Relaxed structures from a DFT study of these cases:
- a C dangling bond (backed by three Si) with added F near the interface of SiO2 on the polar faces of 4H-SiC
- a C dangling bond (backed by three Si) near the interface of SiO2 on the polar faces of 4H-SiC

They can include metastable forms and reference structures, such as a clean host or a free molecule. Learned potentials proposed many of the starting structures, and made any amorphous part.

A periodic cell (C91H7O63Si120, charge -1), relaxed in r2SCAN:
281
Lattice="11.0972 0 0 -0.4268 11.089 0 -0.8096 0.6209 25.9901" pbc="T T T"
C 4.059 4.636 0.507
C 3.169 7.628 0.625
C 7.952 1.037 0.738
C 4.935 1.634 0.651
C 0.971 5.3 0.728
C 6.15 6.866 0.701
C 8.27 9.03 0.702
C 2.32 10.556 0.748
C 10.85 0.112 0.763
C 1.887 2.38 0.758
C 10.01 3.049 0.783
C 7.028 3.891 0.785
C 9.179 6.067 0.816
C 0.179 8.291 0.805
C 5.301 9.812 0.771
Si 3.632 2.891 1.228
Si 2.758 5.863 1.163
Si 6.962 10.303 1.23
Si 6.591 2.17 1.347
Si 5.735 5.14 1.292
Si 7.843 7.327 1.342
Si 4.891 8.151 1.299
Si 1.899 8.82 1.332
Si 4.08 10.995 1.318
Si 1.466 0.653 1.37
Si 0.604 3.575 1.376
Si 8.733 4.317 1.387
Si -0.228 6.587 1.43
Si 9.971 9.5 1.371
Si 9.622 1.356 1.488
C 2.748 5.842 3.125
C 6.591 2.15 3.239
C 3.617 2.898 3.163
C 5.725 5.11 3.198
C 7.872 7.319 3.232
C 4.873 8.061 3.22
C 1.904 8.805 3.229
C 7.041 10.314 3.195
C 4.025 11.042 3.239
C 1.467 0.668 3.257
C 9.6 1.387 3.328
C 0.617 3.608 3.26
C 8.733 4.355 3.263
C -0.224 6.572 3.288
C 9.999 9.522 3.259
Si 6.165 0.418 3.846
Si 3.187 1.173 3.847
Si 5.307 3.385 3.836
Si 2.34 4.126 3.813
Si 7.434 5.596 3.848
Si 4.447 6.346 3.817
Si 1.497 7.074 3.842
Si 6.582 8.577 3.823
Si 3.613 9.309 3.849
Si 0.208 1.892 3.911
Si 8.294 2.629 3.883
Si 10.443 4.843 3.885
Si 9.577 7.806 3.88
Si 0.619 10.025 3.87
Si 8.718 10.748 3.892
C 5.31 3.38 5.745
C 2.34 4.125 5.734
C 7.44 5.595 5.747
C 4.451 6.339 5.733
C 1.491 7.073 5.747
C 6.588 8.564 5.737
C 6.168 0.416 5.754
C 3.18 1.175 5.762
C 0.199 1.897 5.793
C 8.295 2.631 5.771
C 10.441 4.849 5.77
C 9.583 7.807 5.77
C 3.605 9.303 5.759
C 0.621 10.03 5.774
C 8.726 10.756 5.783
Si 1.48 0.669 6.398
Si 9.578 1.395 6.382
Si 6.583 2.135 6.372
Si 3.61 2.892 6.381
Si 0.638 3.628 6.376
Si 8.725 4.361 6.368
Si 5.726 5.11 6.357
Si 2.761 5.843 6.377
Si -0.218 6.579 6.366
Si 7.861 7.329 6.358
Si 4.883 8.066 6.363
Si 1.908 8.799 6.383
Si 10.01 9.533 6.394
Si 7.013 10.277 6.388
Si 4.035 11.026 6.381
C 5.726 5.113 8.249
C 7.861 7.333 8.242
C 1.477 0.672 8.295
C 9.576 1.394 8.262
C 6.58 2.129 8.263
C 3.612 2.888 8.289
C 0.642 3.629 8.262
C 8.73 4.359 8.253
C 2.757 5.843 8.284
C -0.214 6.583 8.25
C 4.885 8.065 8.268
C 1.905 8.798 8.282
C 10.011 9.536 8.286
C 7.013 10.281 8.289
C 4.033 11.023 8.289
Si 6.991 3.86 8.839
Si 9.161 6.116 8.829
Si 7.872 0.919 8.915
Si 4.881 1.653 8.937
Si 1.908 2.403 8.924
Si 10.037 3.108 8.852
Si 4.032 4.61 8.918
Si 1.051 5.348 8.911
Si 6.162 6.833 8.889
Si 3.187 7.568 8.916
Si 0.197 8.303 8.902
Si 8.295 9.048 8.903
Si 5.307 9.786 8.92
Si 2.33 10.524 8.915
Si -0.666 11.268 8.909
C 10.049 3.097 10.719
C 6.983 3.851 10.695
C 9.16 6.121 10.683
C 7.876 0.924 10.832
C 1.906 2.411 10.836
C 4.036 4.612 10.831
C 1.05 5.345 10.827
C 6.164 6.832 10.792
C 3.191 7.57 10.828
C 0.192 8.297 10.798
C 8.294 9.047 10.804
C 5.308 9.786 10.831
C 2.325 10.526 10.809
C -0.669 11.276 10.806
C 4.879 1.653 10.873
Si 8.73 4.357 11.111
Si 1.471 0.677 11.415
Si 5.769 5.095 11.396
Si -0.259 6.564 11.404
Si 7.88 7.302 11.395
Si 1.895 8.801 11.425
Si 10.012 9.545 11.403
Si 7.019 10.281 11.446
Si 9.585 1.427 11.457
Si 6.604 2.166 11.456
Si 3.6 2.903 11.504
Si 0.602 3.624 11.461
Si 2.762 5.846 11.46
Si 4.9 8.063 11.468
Si 4.02 11 11.483
C 8.737 4.341 12.837
C 1.476 0.679 13.276
C 5.813 5.082 13.281
C -0.287 6.536 13.311
C 7.899 7.273 13.297
C 1.876 8.799 13.304
C 10.014 9.56 13.277
C 7.02 10.281 13.338
C 9.583 1.454 13.443
C 6.618 2.178 13.394
C 0.563 3.628 13.42
C 2.781 5.861 13.371
C 4.917 8.057 13.417
C 4.018 10.982 13.409
C 3.581 2.922 13.473
Si 7.634 5.44 13.811
Si 8.354 2.881 13.894
Si 10.193 4.795 13.864
Si 4.552 6.301 13.933
Si 1.418 7.075 13.908
Si 9.594 7.817 13.861
Si 0.616 10.047 13.897
Si 8.728 10.779 13.941
Si 6.168 0.429 13.973
Si 3.162 1.148 13.972
Si 0.226 1.876 14.002
Si 5.346 3.414 13.973
Si 6.66 8.529 13.975
Si 3.554 9.218 14.041
Si 2.245 4.197 14.052
C 8.717 4.41 15.163
H 1.257 7.151 15.355
O 9.536 7.95 15.495
O 0.668 10.215 15.546
O 6.056 0.429 15.59
O 2.959 1.026 15.606
O 5.509 3.626 15.607
O 4.789 6.166 15.566
O 6.986 8.568 15.611
O 8.732 10.523 15.576
O 0.434 1.665 15.665
O 1.992 4.482 15.671
O 3.324 8.946 15.661
Si 8.484 9.012 16.146
Si 1.532 0.547 16.235
H 8.697 4.451 16.249
Si 5.184 4.916 16.533
H 10.399 1.77 17.071
Si 2.397 5.133 17.109
O 2.442 6.75 17.106
Si 3.081 8.247 17.121
Si 6.22 0.751 17.15
O 7.449 1.786 17.31
O 3.878 4.571 17.421
O 4.883 1.465 17.74
O 6.274 5.285 17.662
O 8.753 8.965 17.713
O 4.547 8.176 17.784
O 1.224 11.503 17.836
O 10.02 1.545 17.933
O 6.075 10.41 17.875
O 2.095 9.106 18.076
O 1.495 4.583 18.333
Si 8.61 2.157 18.376
O 8.719 3.78 18.511
Si 5.574 9.068 18.644
O 8.947 6.485 18.699
Si 8.39 7.992 18.95
Si 1.476 10.324 18.952
Si 4.553 2.214 19.145
O 6.777 8.07 19.053
O 2.991 2.605 19.274
Si 5.884 5.038 19.26
O 5.491 3.482 19.413
Si 8.705 5.078 19.484
Si 1.881 3.705 19.659
H 4.832 5.931 19.735
O 0.06 10.009 19.65
O 8.174 1.445 19.761
O 4.832 9.546 19.98
O 7.231 5.231 20.138
O 0.527 2.994 20.193
O 2.498 10.673 20.179
O 4.967 1.154 20.28
O 9.048 8.587 20.284
O 9.809 4.869 20.635
Si 4.053 10.763 20.684
Si -1.003 9.689 20.831
O 2.434 4.655 20.876
Si 8.665 1.166 21.274
Si -0.514 3.602 21.296
O 9.256 10.988 21.307
O 9.519 2.479 21.716
O 1.051 6.696 21.755
O -0.224 9.02 22.08
O 7.335 0.94 22.174
Si 1.658 5.25 22.183
O 4.52 10.668 22.224
O 0.416 4.215 22.492
Si 0.201 7.631 22.775
Si 5.623 11.532 23.07
O 9.964 6.789 23.2
O 2.544 5.503 23.505
O 5.231 1.606 23.791
O 8.83 4.462 24.095
O 1.143 7.887 24.064
O 4.108 3.697 24.24
O 3.915 8.153 24.241
O 9.736 2.027 24.311
O 5.089 5.993 24.321
O 6.664 8.257 24.277
O 2.332 10.097 24.271
O 8.726 10.359 24.343
O 6.202 10.679 24.279
O 0.001 11.279 24.326
O 2.644 1.573 24.361
Si 9.585 5.877 24.476
Si 3.69 5.176 24.617
Si 4.096 2.192 24.76
Si 5.307 7.529 24.828
Si 2.445 8.57 24.77
Si 7.311 9.676 24.844
Si 1.509 11.314 24.897
Si 9.631 11.626 24.89
Si 8.782 3.124 25.047
O 7.422 2.167 25.326
O -0.098 5.659 25.287
O 8.544 6.765 25.354
H 1 3.009 25.652
H 6.249 4.5 25.68
H -0.653 8.865 25.699

A periodic cell (C91H7O63Si120, charge +1), relaxed in r2SCAN:
281
Lattice="11.0972 0 0 -0.4268 11.089 0 -0.8096 0.6209 25.9901" pbc="T T T"
C 4.066 4.646 0.488
C 4.937 1.646 0.621
C 3.174 7.636 0.608
C 10.853 0.12 0.745
C 7.971 1.063 0.707
C 1.887 2.393 0.741
C 0.974 5.314 0.707
C 6.171 6.87 0.675
C 8.289 9.032 0.689
C 2.315 10.57 0.744
C 10.019 3.064 0.768
C 7.039 3.898 0.755
C 9.188 6.076 0.795
C 0.19 8.297 0.784
C 5.323 9.827 1.025
Si 3.624 2.914 1.216
Si 2.756 5.857 1.154
Si 7.086 10.345 1.238
Si 6.598 2.186 1.328
Si 5.743 5.132 1.274
Si 7.863 7.328 1.341
Si 4.876 8.048 1.309
Si 1.899 8.827 1.331
Si 4.005 11.085 1.342
Si 1.456 0.676 1.365
Si 0.61 3.591 1.368
Si 8.743 4.326 1.374
Si -0.22 6.594 1.421
Si 9.997 9.508 1.363
Si 9.646 1.381 1.478
C 3.622 2.909 3.144
C 2.752 5.851 3.108
C 1.469 0.679 3.244
C 6.598 2.158 3.214
C 0.621 3.619 3.246
C 8.739 4.365 3.246
C 5.734 5.118 3.175
C 7.88 7.326 3.22
C 4.885 8.086 3.216
C 1.909 8.813 3.216
C 10.007 9.528 3.243
C 7.03 10.316 3.19
C 4.04 11.043 3.245
C 9.606 1.398 3.312
C -0.218 6.58 3.273
Si 3.175 1.199 3.847
Si 5.312 3.394 3.829
Si 2.341 4.134 3.81
Si 7.443 5.6 3.843
Si 4.447 6.332 3.81
Si 1.498 7.079 3.842
Si 6.603 8.573 3.831
Si 6.176 0.445 3.855
Si 0.213 1.908 3.91
Si 8.302 2.643 3.878
Si 10.448 4.853 3.881
Si 9.588 7.811 3.879
Si 3.603 9.313 3.86
Si 0.623 10.036 3.871
Si 8.747 10.764 3.885
C 6.172 0.426 5.744
C 3.187 1.181 5.748
C 5.316 3.389 5.728
C 2.346 4.134 5.72
C 7.445 5.604 5.732
C 4.456 6.353 5.714
C 1.495 7.082 5.735
C 6.593 8.573 5.727
C 0.202 1.906 5.782
C 8.298 2.641 5.756
C 10.445 4.858 5.757
C 9.587 7.815 5.758
C 3.609 9.312 5.75
C 0.624 10.038 5.762
C 8.725 10.764 5.765
Si 1.481 0.676 6.399
Si 9.581 1.408 6.38
Si 6.589 2.149 6.373
Si 3.616 2.904 6.38
Si 0.641 3.638 6.376
Si 8.731 4.37 6.366
Si 5.735 5.118 6.353
Si 2.761 5.852 6.376
Si -0.214 6.585 6.367
Si 7.87 7.333 6.358
Si 4.887 8.074 6.367
Si 1.907 8.805 6.386
Si 10.014 9.537 6.393
Si 7.018 10.287 6.391
Si 4.038 11.036 6.387
C 8.731 4.367 8.24
C 5.726 5.122 8.234
C -0.212 6.592 8.24
C 7.863 7.342 8.231
C 1.48 0.68 8.284
C 9.577 1.401 8.25
C 6.582 2.137 8.252
C 3.614 2.896 8.277
C 0.645 3.638 8.251
C 2.76 5.852 8.271
C 4.887 8.074 8.258
C 1.908 8.807 8.272
C 10.011 9.546 8.274
C 7.015 10.29 8.279
C 4.035 11.031 8.279
Si 10.04 3.117 8.85
Si 6.994 3.868 8.836
Si 9.164 6.123 8.827
Si 7.874 0.928 8.915
Si 4.883 1.662 8.939
Si 1.911 2.411 8.924
Si 4.034 4.619 8.916
Si 1.054 5.356 8.911
Si 6.165 6.841 8.888
Si 3.189 7.575 8.916
Si 0.198 8.31 8.901
Si 8.297 9.056 8.903
Si 5.309 9.794 8.922
Si 2.332 10.533 8.915
Si -0.663 11.276 8.908
C 10.05 3.105 10.71
C 6.983 3.859 10.686
C 9.161 6.13 10.674
C 7.877 0.933 10.823
C 1.906 2.42 10.827
C 4.036 4.62 10.821
C 1.05 5.353 10.818
C 6.164 6.84 10.783
C 3.191 7.578 10.82
C 0.192 8.306 10.789
C 8.294 9.056 10.796
C 5.308 9.794 10.823
C 2.325 10.535 10.801
C -0.669 11.285 10.797
C 4.878 1.661 10.865
Si 8.73 4.366 11.107
Si 1.47 0.686 11.415
Si 5.768 5.104 11.396
Si -0.259 6.572 11.403
Si 7.88 7.31 11.395
Si 1.895 8.81 11.425
Si 10.012 9.554 11.403
Si 7.018 10.29 11.447
Si 9.585 1.436 11.459
Si 6.603 2.174 11.456
Si 3.599 2.912 11.505
Si 0.603 3.632 11.462
Si 2.763 5.854 11.461
Si 4.899 8.07 11.47
Si 4.02 11.008 11.484
C 8.736 4.347 12.831
C 1.474 0.688 13.27
C 5.812 5.09 13.274
C -0.288 6.544 13.303
C 7.898 7.281 13.289
C 1.875 8.806 13.298
C 10.014 9.569 13.271
C 7.017 10.289 13.334
C 9.582 1.462 13.435
C 6.616 2.185 13.387
C 0.562 3.635 13.414
C 2.78 5.868 13.365
C 4.917 8.063 13.41
C 4.017 10.989 13.404
C 3.58 2.931 13.464
Si 7.632 5.448 13.807
Si 8.352 2.887 13.891
Si 10.193 4.803 13.861
Si 4.551 6.307 13.934
Si 1.418 7.082 13.906
Si 9.593 7.826 13.858
Si 0.616 10.055 13.896
Si 8.726 10.786 13.941
Si 6.164 0.437 13.975
Si 3.161 1.157 13.969
Si 0.223 1.883 14.005
Si 5.344 3.421 13.971
Si 6.659 8.536 13.973
Si 3.554 9.223 14.043
Si 2.243 4.204 14.052
C 8.716 4.417 15.155
H 1.256 7.156 15.353
O 9.535 7.958 15.488
O 0.672 10.224 15.541
O 6.047 0.447 15.59
O 2.956 1.041 15.6
O 5.508 3.63 15.602
O 4.787 6.167 15.562
O 6.985 8.573 15.605
O 8.731 10.53 15.573
O 0.424 1.669 15.665
O 1.986 4.487 15.667
O 3.327 8.943 15.658
Si 8.483 9.018 16.144
Si 1.531 0.558 16.233
H 8.695 4.458 16.241
Si 5.179 4.917 16.533
H 10.385 1.736 17.148
Si 2.391 5.133 17.11
O 2.435 6.75 17.105
Si 3.076 8.246 17.121
Si 6.21 0.746 17.158
O 7.431 1.788 17.331
O 3.872 4.566 17.417
O 6.269 5.283 17.663
O 8.752 8.964 17.711
O 1.655 0.429 17.833
O 4.871 1.438 17.772
O 4.537 8.176 17.797
O 6.079 10.399 17.863
O 9.989 1.504 17.999
O 2.088 9.113 18.067
O 1.491 4.575 18.335
Si 8.581 2.15 18.409
O 8.717 3.771 18.528
Si 5.577 9.064 18.641
O 8.947 6.481 18.703
Si 8.389 7.987 18.944
Si 1.48 10.333 18.942
O 6.777 8.064 19.053
Si 4.549 2.211 19.166
O 2.985 2.598 19.299
Si 5.875 5.039 19.26
O 5.484 3.482 19.419
Si 8.693 5.079 19.488
O 0.059 10.03 19.639
Si 1.872 3.699 19.661
H 4.822 5.932 19.733
O 8.112 1.464 19.805
O 4.857 9.56 19.988
O 7.22 5.234 20.142
O 0.516 2.996 20.21
O 2.503 10.665 20.177
O 4.961 1.168 20.327
O 9.05 8.59 20.278
O 9.789 4.872 20.654
Si 4.056 10.762 20.682
Si 10.087 9.707 20.803
O 2.422 4.655 20.883
Si 8.649 1.165 21.293
Si -0.532 3.604 21.301
O 9.246 10.996 21.305
O 9.503 2.478 21.742
O 1.05 6.717 21.747
O -0.225 9.057 22.068
Si 1.637 5.261 22.169
O 4.514 10.646 22.241
O 7.356 0.888 22.261
O 0.394 4.235 22.503
Si 0.198 7.668 22.74
Si 5.601 11.506 23.091
O 9.969 6.83 23.197
O 2.519 5.535 23.506
O 5.209 1.59 23.811
O 1.149 7.959 24.032
O 8.837 4.48 24.087
O 4.103 3.718 24.21
O 9.797 2.056 24.314
O 5.086 6 24.294
O 3.946 8.194 24.254
O 6.686 8.266 24.254
O 8.671 10.42 24.311
O -0.003 11.215 24.328
O 2.599 1.61 24.355
O 2.432 10.15 24.354
O 6.084 10.664 24.395
Si 9.595 5.899 24.451
Si 3.676 5.196 24.584
Si 4.063 2.22 24.72
Si 2.455 8.583 24.743
Si 5.332 7.524 24.789
Si 7.298 9.692 24.826
Si 1.499 11.335 24.886
Si 9.632 11.639 24.867
Si 8.816 3.141 25.026
O 7.464 2.145 25.308
O -0.09 5.683 25.272
O 8.549 6.779 25.341
H 0.994 3.026 25.636
H 6.261 4.505 25.65
H -0.637 8.87 25.678

A periodic cell (C91H7O63Si120, charge -1), relaxed in HSE06:
281
Lattice="11.0972 0 0 -0.4268 11.089 0 -0.8096 0.6209 25.9901" pbc="T T T"
C 4.056 4.635 0.521
C 3.166 7.629 0.642
C 4.937 1.634 0.669
C 0.968 5.3 0.74
C 6.146 6.868 0.721
C 8.267 9.036 0.72
C 10.85 0.116 0.787
C 7.955 1.045 0.751
C 1.888 2.38 0.778
C 10.01 3.051 0.808
C 7.027 3.894 0.803
C 9.18 6.07 0.822
C 0.178 8.293 0.824
C 5.302 9.815 0.789
C 2.32 10.558 0.77
Si 3.633 2.891 1.244
Si 2.755 5.862 1.179
Si 6.963 10.31 1.249
Si 5.732 5.14 1.307
Si 4.889 8.153 1.316
Si 4.081 10.997 1.337
Si 1.467 0.656 1.391
Si 6.592 2.173 1.367
Si 0.606 3.577 1.397
Si 8.732 4.321 1.405
Si -0.229 6.588 1.448
Si 7.843 7.33 1.354
Si 1.898 8.822 1.35
Si 9.969 9.502 1.389
Si 9.622 1.358 1.51
C 2.747 5.843 3.136
C 3.618 2.9 3.175
C 5.723 5.111 3.21
C 7.872 7.321 3.243
C 4.871 8.062 3.232
C 1.904 8.807 3.243
C 7.042 10.317 3.207
C 1.467 0.669 3.273
C 9.6 1.389 3.347
C 6.591 2.151 3.254
C 0.617 3.609 3.276
C 8.733 4.358 3.278
C -0.224 6.573 3.302
C 9.998 9.523 3.274
C 4.025 11.044 3.252
Si 5.307 3.386 3.847
Si 2.341 4.127 3.824
Si 4.446 6.347 3.826
Si 6.582 8.58 3.829
Si 6.165 0.42 3.857
Si 3.187 1.176 3.858
Si 0.209 1.894 3.924
Si 8.294 2.631 3.895
Si 10.443 4.845 3.896
Si 7.433 5.598 3.856
Si 1.498 7.075 3.852
Si 9.576 7.806 3.89
Si 3.613 9.311 3.86
Si 0.618 10.026 3.882
Si 8.718 10.749 3.904
C 2.341 4.126 5.74
C 4.45 6.34 5.738
C 6.588 8.566 5.74
C 6.168 0.417 5.76
C 3.18 1.176 5.769
C 0.199 1.898 5.802
C 8.295 2.632 5.779
C 5.31 3.38 5.752
C 10.441 4.85 5.777
C 7.439 5.596 5.753
C 1.492 7.074 5.753
C 9.583 7.808 5.776
C 3.605 9.305 5.765
C 0.621 10.03 5.781
C 8.726 10.756 5.79
Si 1.481 0.669 6.402
Si 9.578 1.395 6.385
Si 6.582 2.135 6.375
Si 3.61 2.893 6.386
Si 0.639 3.629 6.378
Si 8.725 4.362 6.371
Si 5.726 5.111 6.359
Si 2.762 5.844 6.381
Si -0.217 6.58 6.368
Si 7.86 7.33 6.359
Si 4.883 8.067 6.365
Si 1.909 8.8 6.386
Si 10.01 9.533 6.398
Si 7.013 10.278 6.391
Si 4.035 11.027 6.385
C 5.725 5.113 8.246
C -0.213 6.583 8.248
C 7.861 7.334 8.239
C 1.478 0.671 8.296
C 9.576 1.393 8.261
C 6.58 2.128 8.262
C 3.612 2.888 8.289
C 0.644 3.63 8.26
C 8.73 4.359 8.253
C 2.758 5.843 8.283
C 4.885 8.066 8.267
C 1.906 8.798 8.282
C 10.011 9.536 8.286
C 7.013 10.281 8.289
C 4.033 11.023 8.289
Si 10.04 3.107 8.846
Si 6.99 3.859 8.832
Si 9.162 6.117 8.821
Si 7.873 0.919 8.912
Si 4.881 1.653 8.936
Si 1.909 2.402 8.922
Si 4.033 4.61 8.915
Si 1.052 5.348 8.908
Si 6.162 6.834 8.884
Si 3.188 7.568 8.912
Si 0.198 8.302 8.898
Si 8.295 9.048 8.899
Si 5.307 9.786 8.917
Si 2.331 10.524 8.912
Si -0.665 11.268 8.905
C 10.052 3.094 10.708
C 6.982 3.849 10.684
C 9.162 6.122 10.671
C 7.877 0.924 10.825
C 1.907 2.411 10.83
C 4.037 4.61 10.823
C 1.051 5.343 10.819
C 6.165 6.832 10.783
C 3.192 7.569 10.82
C 0.193 8.296 10.79
C 8.294 9.046 10.796
C 5.308 9.786 10.825
C 2.327 10.525 10.803
C -0.669 11.275 10.799
C 4.879 1.652 10.868
Si 8.732 4.355 11.086
Si 1.471 0.676 11.403
Si 9.586 1.427 11.449
Si 6.604 2.165 11.446
Si 5.771 5.094 11.383
Si 2.764 5.845 11.449
Si -0.259 6.562 11.392
Si 7.881 7.3 11.382
Si 1.896 8.8 11.414
Si 10.012 9.543 11.39
Si 7.019 10.281 11.435
Si 3.6 2.902 11.496
Si 0.603 3.622 11.452
Si 4.9 8.062 11.459
Si 4.021 10.999 11.476
C 8.739 4.338 12.81
C 1.475 0.678 13.261
C 5.817 5.082 13.264
C -0.286 6.531 13.293
C 7.9 7.268 13.278
C 1.877 8.796 13.289
C 10.015 9.557 13.26
C 7.019 10.28 13.325
C 9.582 1.453 13.428
C 6.62 2.178 13.379
C 0.563 3.626 13.407
C 2.783 5.859 13.355
C 4.918 8.056 13.402
C 4.019 10.98 13.401
C 3.581 2.922 13.461
Si 10.192 4.792 13.838
Si 7.638 5.436 13.785
Si 9.595 7.813 13.839
Si 8.355 2.882 13.868
Si 4.555 6.298 13.915
Si 1.42 7.072 13.889
Si 0.617 10.046 13.878
Si 8.728 10.774 13.924
Si 6.169 0.43 13.961
Si 3.16 1.147 13.958
Si 0.224 1.873 13.987
Si 5.348 3.415 13.955
Si 2.245 4.197 14.037
Si 6.664 8.526 13.954
Si 3.554 9.215 14.029
C 8.719 4.407 15.126
H 1.259 7.143 15.336
O 4.794 6.163 15.544
O 9.539 7.942 15.47
O 0.666 10.212 15.523
O 6.066 0.444 15.578
O 2.95 1.024 15.588
O 0.428 1.656 15.647
O 5.512 3.631 15.585
O 6.992 8.56 15.585
O 3.323 8.941 15.647
O 8.735 10.51 15.554
O 1.989 4.487 15.654
Si 8.488 9 16.119
Si 1.526 0.54 16.214
H 8.701 4.447 16.211
Si 5.183 4.916 16.511
Si 6.218 0.754 17.141
H 10.398 1.781 17.059
Si 2.397 5.138 17.088
O 2.442 6.752 17.081
Si 3.073 8.249 17.107
O 7.449 1.777 17.32
O 3.877 4.574 17.395
O 6.267 5.279 17.646
O 4.883 1.47 17.73
O 8.75 8.942 17.686
O 4.531 8.192 17.788
O 1.217 11.486 17.814
O 10.02 1.56 17.919
O 6.06 10.411 17.86
O 2.076 9.096 18.059
O 1.506 4.596 18.321
Si 8.612 2.16 18.375
O 8.712 3.783 18.501
Si 5.57 9.075 18.638
O 8.941 6.48 18.706
Si 8.386 7.989 18.934
Si 1.473 10.317 18.938
O 6.775 8.078 19.037
Si 4.545 2.218 19.131
Si 5.873 5.037 19.241
O 2.986 2.613 19.261
O 5.477 3.485 19.401
Si 8.693 5.072 19.483
Si 1.883 3.718 19.648
H 4.825 5.936 19.713
O 0.067 10.012 19.658
O 8.196 1.454 19.765
O 4.851 9.558 19.983
O 7.216 5.226 20.124
O 0.528 3.012 20.176
O 2.508 10.662 20.152
O 4.954 1.161 20.266
O 9.047 8.593 20.259
O 9.784 4.848 20.641
Si 4.055 10.769 20.673
Si -1.003 9.68 20.827
O 2.437 4.66 20.868
Si 8.676 1.16 21.276
Si -0.51 3.596 21.29
O 9.25 10.971 21.308
O 9.549 2.455 21.724
O 1.056 6.689 21.77
O -0.237 8.996 22.073
O 7.339 0.948 22.17
Si 1.665 5.242 22.183
O 4.52 10.689 22.214
O 0.424 4.208 22.479
Si 0.204 7.623 22.785
Si 5.627 11.539 23.066
O 9.975 6.779 23.225
O 2.55 5.478 23.508
O 5.236 1.601 23.807
O 8.832 4.46 24.129
O 1.149 7.893 24.067
O 9.728 2.026 24.34
O 4.124 3.696 24.265
O 5.081 6 24.34
O 3.912 8.159 24.263
O 6.661 8.26 24.309
O 2.326 10.101 24.296
O 6.209 10.676 24.265
O 2.651 1.573 24.385
O 8.727 10.364 24.376
O 0.002 11.291 24.355
Si 9.588 5.874 24.502
Si 3.691 5.172 24.63
Si 4.104 2.189 24.778
Si 5.3 7.534 24.85
Si 2.442 8.575 24.787
Si 7.306 9.683 24.862
Si 1.509 11.32 24.922
Si 9.631 11.63 24.918
Si 8.781 3.123 25.078
O -0.102 5.664 25.318
O 7.423 2.169 25.363
O 8.551 6.762 25.378
H 0.999 3.006 25.674
H 6.247 4.502 25.699
H -0.653 8.87 25.72
